Relaxed surfaces of Gd4Ti3O12 (P-1)

Miller indices refer to the conventional cell with roughly a = 5.4 Å, b = 9.1 Å, c = 9.4 Å, alpha = 80.1°, beta = 89.7°, gamma = 73.6°. A slab's termination, or an adsorbate's site, needn't be the most stable one. Unless it was free, the lattice is the bulk crystal's, which may come from another functional.

A (010) slab (16 Gd, 48 O and 12 Ti atoms), relaxed in r2SCAN:
76
Lattice="5.4041 0 0 -0.0595 9.4376 0 0 0 31.3434" pbc="T T F"
O 1.552 1.026 7.623
Gd -0.002 2.698 7.818
O 0.419 7.633 7.952
O 3.266 3.147 8.196
O 0.699 4.781 8.199
O 3.502 6.044 8.225
Gd 2.527 8.036 8.259
O 4.165 0.608 8.464
Ti 2.656 1.559 8.931
Ti 5.2 6.243 8.891
O 0.974 2.543 9.819
Gd 2.461 4.606 9.771
O 2.052 9.354 10.102
O 1.501 6.669 10.206
O 4.132 7.553 10.291
Gd 5.257 0.134 10.442
O 4.703 4.86 10.554
O 3.739 2.206 10.691
Ti 5.218 3.23 11.366
Ti 2.538 7.852 11.359
O 1.468 4.182 12.047
O 0.411 1.51 12.28
O 0.885 8.269 12.294
O 3.658 9.164 12.356
Gd 5.237 6.254 12.485
O 2.968 6.483 12.612
Gd 2.638 1.734 12.708
O 4.169 3.677 12.901
Ti 5.294 0.053 13.674
Ti 2.515 4.738 13.7
O 1.587 0.301 14.441
O 1.162 5.787 14.418
O 4.8 7.852 14.448
O 4.196 1.329 14.497
O 1.972 3.12 14.517
O 3.907 5.353 14.775
Gd 2.523 7.7 14.824
Gd 5.138 3.387 15.072
Gd 2.508 1.422 16.272
Gd 5.064 6.547 16.521
O 3.68 8.894 16.569
O 0.271 1.689 16.827
O 3.45 3.481 16.847
O 0.656 4.509 16.903
O 2.787 6.395 16.896
O 1.021 8.46 16.926
Ti 5.132 0.072 17.644
Ti 2.353 4.757 17.67
O 3.478 1.132 18.443
Gd 5.009 3.075 18.636
O 4.619 7.763 18.731
Gd 2.35 7.993 18.86
O 3.93 5.082 18.988
O 1.299 5.977 19.05
O 1.832 3.299 19.064
O 0.775 0.627 19.297
Ti 2.428 1.58 19.978
Ti 5.05 6.395 19.985
O 3.908 2.603 20.653
O 2.885 9.386 20.79
Gd 2.39 4.675 20.902
O 3.455 6.694 21.053
O 0.683 7.578 21.137
O 0.131 4.893 21.242
O 1.269 2.266 21.525
Gd 5.185 0.203 21.573
Ti 4.991 3.25 22.413
Ti 2.387 8.004 22.452
O 3.482 4.201 22.88
O 1.543 0.028 23.145
O 4.38 1.662 23.148
Gd 5.06 6.211 23.085
O 4.086 8.202 23.118
O 1.764 6.614 23.392
Gd 2.244 2.111 23.526
O 0.691 3.783 23.721

A (01-1) slab (16 Gd, 48 O and 12 Ti atoms), relaxed in r2SCAN with the first 31 atoms held:
76
Lattice="5.4041 0 0 -2.6286 13.9439 0 0 0 26.8867" pbc="T T F"
O 0.951 7.837 11.388
O -0.353 12.015 11.538
O 3.211 1.873 11.683
Gd 2.768 11.695 11.768
Gd -0.114 5.692 11.889
Ti 0.078 13.788 11.902
Ti 2.672 3.716 12.049
Gd 0.054 1.74 12.21
Ti 2.638 7.588 12.197
Gd -0.052 9.68 12.33
O 2.133 5.559 12.416
O 3.069 9.361 12.561
O 1.765 13.539 12.711
O 4.197 4.048 13.283
O 1.615 0.347 13.359
O -1.162 7.067 13.38
O 1.507 3.181 13.507
O 1.276 10.985 13.793
O -1.492 11.556 13.863
O 1.586 7.691 13.969
O 4.802 1.719 14.503
Ti -0.054 3.497 14.893
Gd 2.654 5.449 14.852
O -0.488 9.341 14.858
Gd 2.712 13.277 14.854
Ti -0.059 7.432 14.958
Ti -0.065 11.366 15.023
Gd 2.573 1.586 15.062
O 0.369 5.523 15.058
Gd 2.632 9.414 15.064
O 0.483 13.145 15.412
O 4.341 4.608 7.86
O -0.819 10.032 7.958
O 1.662 0.186 8.217
O 1.729 3.746 8.329
O 2.381 8.238 8.536
O 4.96 1.933 9.031
Ti 0.075 3.998 9.03
Gd 2.803 5.722 9.03
Ti 3.045 9.93 8.983
Ti 0.159 0.118 9.185
Gd -0.048 11.9 9.182
O 3.06 12.044 9.209
Gd 0.265 8.254 9.299
Gd 2.707 1.983 9.355
O 0.584 5.867 9.564
O 1.099 13.705 10.042
O 1.378 10.288 10.098
O -1.245 9.819 10.386
O 3.819 4.231 10.511
O 1.097 0.352 10.751
O 3.696 7.077 10.757
O 1.134 3.402 10.921
O 3.731 7.012 16.011
O 1.396 3.309 16.055
O 3.978 3.935 16.063
O -1.68 11.771 16.322
O 0.904 0.616 16.485
O 0.94 7.659 16.614
O 0.995 10.802 16.714
O 3.504 1.341 17.288
Gd -0.178 5.461 17.435
O 3.099 9.32 17.376
Ti 2.819 11.246 17.794
Gd -0.108 13.199 17.761
O 2.065 5.427 17.876
Ti -0.058 1.118 17.984
Ti 2.543 7.357 17.967
Gd 2.301 3.09 18.095
Gd -0.115 9.131 18.115
O 2.106 13.002 18.231
O 0.007 3.024 18.347
O -1.149 7.102 18.62
O -1.103 11.226 18.812
O 1.444 0.912 18.993
O 1.545 8.09 19.193

A (-121) slab (32 Gd, 96 O and 24 Ti atoms), relaxed in r2SCAN with the first 62 atoms held:
152
Lattice="10.905 0 0 2.8675 13.8056 0 0 0 26.949" pbc="T T F"
O 12.096 9.651 11.353
O 5.573 1.91 11.479
O 10.332 5.619 11.46
O 0.538 1.874 11.829
Ti 10.915 3.866 11.845
O 5.253 5.74 11.802
Ti 5.479 3.911 11.941
Gd 8.07 5.747 11.862
Ti 0 0 12.019
Ti 5.452 0 12.019
Gd 8.138 1.908 11.955
Gd 2.796 2.152 12.024
Gd 2.95 5.957 11.988
Gd 10.822 7.849 12.049
Gd 10.977 11.653 12.013
Ti 8.294 9.895 12.096
Gd 5.634 11.897 12.082
Gd 5.702 8.059 12.175
O 8.519 8.065 12.236
Ti 2.857 9.94 12.193
O 13.235 11.931 12.209
O 3.44 8.187 12.577
O 8.2 11.896 12.558
O 1.677 4.155 12.685
O 3.731 0.235 12.915
O 7.067 3.874 12.907
O 9.443 0.507 13.22
O 9.729 3.44 13.213
O 10.031 9.828 13.294
O 4.333 3.388 13.366
O 4.399 10.516 13.436
O 4.043 13.435 13.513
O 12.147 6.757 13.583
O 6.449 0.317 13.655
O 6.751 6.706 13.736
O 7.037 9.639 13.729
O 9.413 6.271 14.042
O 12.749 9.911 14.034
O 3.898 5.99 14.264
O 2.135 1.959 14.372
O 11.148 12.056 14.391
O 7.961 2.08 14.713
O 6.113 12.02 14.74
Ti 2.718 0.206 14.756
Gd 10.778 2.087 14.774
Ti 8.186 0.251 14.853
Gd 5.658 2.297 14.9
Gd 2.779 7.993 14.925
Ti 5.575 10.145 14.93
Ti 11.028 10.145 14.93
Gd 2.808 12.054 14.867
Gd 8.371 12.298 14.936
Gd 2.625 4.189 14.961
Ti 11.001 6.235 15.008
Gd 8.342 8.237 14.994
Gd 8.41 4.399 15.087
O 11.227 4.405 15.147
Ti 5.565 6.28 15.104
O 5.037 8.271 15.12
O 6.148 4.527 15.489
O 10.907 8.235 15.47
O 4.384 0.495 15.596
O 4.049 0.01 7.86
O 9.441 0.272 7.975
O 6.395 7.301 7.953
O 11.959 7.451 8.004
O 9.817 3.438 8.106
O 3.965 13.693 8.249
O 4.609 3.424 8.38
O 9.474 13.194 8.442
O 7.753 9.43 8.56
O 3.089 5.599 8.661
O 2.748 9.403 8.686
O 8.502 5.617 8.867
Ti 7.971 7.587 8.935
O 5.625 11.616 8.949
Ti 2.602 7.455 8.998
Ti 5.602 13.595 8.993
Gd 5.408 1.374 9.057
Gd 10.945 1.719 9.132
Ti 8.369 3.619 9.135
Gd 10.814 5.766 9.073
Gd 5.435 9.358 9.074
Gd 8.038 11.639 9.114
Ti 11.138 13.607 9.137
O 7.629 1.877 9.241
Ti 3.011 3.715 9.2
Gd 5.46 5.723 9.183
Gd 11.306 9.491 9.167
Gd 3.054 11.885 9.357
O 11.703 11.731 9.479
O 2.713 1.783 9.563
O 9.838 7.807 9.65
O 1.088 3.914 9.856
O 4.341 7.569 9.956
O 6.752 4.223 10.324
O 6.982 7.217 10.428
O 7.238 13.351 10.44
O 9.727 0.344 10.538
O 1.588 7.076 10.504
O 9.368 3.312 10.652
O 9.427 10.448 10.669
O 3.721 3.979 10.849
O 4.317 13.25 10.824
O 4.038 10.38 10.852
O 6.675 9.968 11.112
O 10.019 13.577 11.14
O 9.805 0.178 15.837
O 9.328 10.374 15.808
O 1.854 6.166 16.1
O 4.126 10.701 16.124
O 4.404 13.571 16.097
O 7.112 6.834 16.297
O 9.921 13.503 16.28
O 3.987 3.07 16.445
O 6.752 9.803 16.411
O 9.498 2.929 16.521
O 12.11 10.599 16.509
O 9.729 5.922 16.625
O 1.234 2.577 16.993
O 4.488 6.232 17.093
O 6.642 2.338 17.299
O 2.863 8.362 17.386
O 7.644 12.22 17.471
Gd 5.389 12.066 17.592
Ti 2.564 6.43 17.749
O 8.851 8.269 17.707
Gd 5.174 0.654 17.782
Gd 11.02 4.423 17.766
Ti 8.111 6.527 17.814
Gd 5.535 8.427 17.817
Ti 8.21 10.344 17.812
Gd 11.309 12.312 17.834
Gd 11.045 0.787 17.875
Gd 5.666 4.379 17.876
Gd 11.072 8.771 17.892
Ti 8.509 2.559 18.014
Ti 2.973 2.69 17.951
Ti 2.84 10.356 17.956
O 2.818 12.335 18
O 7.978 4.529 18.081
O 2.827 0.742 18.263
O 2.486 4.546 18.288
O 8.728 0.715 18.389
O 9.873 10.757 18.507
O 11.871 6.722 18.569
O 4.478 10.258 18.699
O 6.664 6.708 18.844
O 4.521 2.694 18.944
O 10.085 2.845 18.996
O 7.039 9.874 18.974
O 12.431 10.135 19.089
